Relaxed structures: P63/mmc Be(0001) on Fm-3m Pb(111)

7 cells of Be(0001) on 3 of Pb(111), with [5-4-10] along [1-21]; the film is strained by +1.6% and +1.6% in the plane and +0.0% along its normal. The learned potential PET-MAD placed the film on the substrate, for up to three pairs of terminations. DFT then relaxed up to 6 Å on each side of the interface, with the rest of the substrate held and the rest of the film rigid, and the same atoms of each slab alone.

The interface (Be42Pb15), relaxed in r2SCAN+rVV10:
57
Lattice="0 6.0779 0 -5.2636 -3.0389 0 0 0 38.4" pbc="T T F"
Pb -5.252 -1.01 7.693
Pb -3.497 2.028 7.693
Pb -1.743 5.067 7.693
Pb -5.262 -3.037 10.448
Pb -3.508 0.002 10.448
Pb -1.753 3.041 10.448
Pb -3.509 -2.026 13.372
Pb -1.754 1.013 13.372
Pb 0 4.052 13.372
Pb -1.778 -0.999 16.158
Pb -3.534 2.039 16.16
Pb -0.029 2.041 16.153
Pb -3.386 -0.067 19.202
Pb -5.121 3.01 19.222
Pb -1.646 2.977 19.198
Be -4.644 -1.401 21.763
Be -2.386 -0.969 21.78
Be -3.89 0.763 21.813
Be -1.636 1.199 21.764
Be -3.142 2.935 21.775
Be -0.889 3.371 21.817
Be -0.129 5.545 21.842
Be -3.392 -1.834 23.573
Be -4.892 -0.103 23.59
Be -2.638 0.331 23.599
Be -0.381 0.774 23.598
Be -4.14 2.072 23.596
Be -1.887 2.503 23.607
Be -1.139 4.676 23.592
Be -4.639 -1.405 25.378
Be -2.387 -0.973 25.383
Be -3.89 0.768 25.387
Be -1.632 1.199 25.376
Be -3.138 2.94 25.38
Be -0.88 3.372 25.39
Be -0.13 5.541 25.395
Be -3.392 -1.84 27.182
Be -4.895 -0.103 27.182
Be -2.64 0.331 27.182
Be -0.384 0.765 27.182
Be -4.144 2.067 27.182
Be -1.888 2.502 27.182
Be -1.136 4.672 27.182
Be -4.645 -1.403 28.966
Be -2.389 -0.969 28.966
Be -3.893 0.768 28.966
Be -1.637 1.202 28.966
Be -3.141 2.939 28.966
Be -0.885 3.373 28.966
Be -0.134 5.543 28.966
Be -3.391 -1.836 30.79
Be -4.895 -0.1 30.79
Be -2.639 0.334 30.79
Be -0.384 0.768 30.79
Be -4.143 2.071 30.79
Be -1.887 2.505 30.79
Be -1.135 4.676 30.79

The strained slab of P63/mmc Be(0001) alone (Be42), relaxed in r2SCAN+rVV10:
42
Lattice="0 6.0779 0 -5.2636 -3.0389 0 0 0 22.4" pbc="T T F"
Be -4.643 -1.407 6.68
Be -2.387 -0.973 6.68
Be -3.891 0.764 6.68
Be -1.635 1.198 6.68
Be -3.139 2.935 6.68
Be -0.883 3.369 6.68
Be -0.131 5.539 6.68
Be -3.391 -1.84 8.501
Be -4.895 -0.103 8.501
Be -2.639 0.331 8.501
Be -0.383 0.765 8.501
Be -4.143 2.067 8.501
Be -1.887 2.502 8.501
Be -1.135 4.672 8.501
Be -4.643 -1.408 10.293
Be -2.387 -0.973 10.293
Be -3.891 0.763 10.293
Be -1.635 1.197 10.293
Be -3.139 2.934 10.293
Be -0.883 3.368 10.293
Be -0.131 5.538 10.293
Be -3.393 -1.841 12.089
Be -4.897 -0.105 12.089
Be -2.641 0.33 12.089
Be -0.385 0.764 12.089
Be -4.145 2.066 12.089
Be -1.889 2.5 12.089
Be -1.137 4.671 12.089
Be -4.646 -1.404 13.872
Be -2.39 -0.97 13.872
Be -3.894 0.767 13.872
Be -1.639 1.201 13.872
Be -3.143 2.937 13.872
Be -0.887 3.371 13.872
Be -0.135 5.542 13.872
Be -3.393 -1.838 15.696
Be -4.896 -0.101 15.696
Be -2.641 0.333 15.696
Be -0.385 0.767 15.696
Be -4.144 2.069 15.696
Be -1.889 2.503 15.696
Be -1.137 4.674 15.696
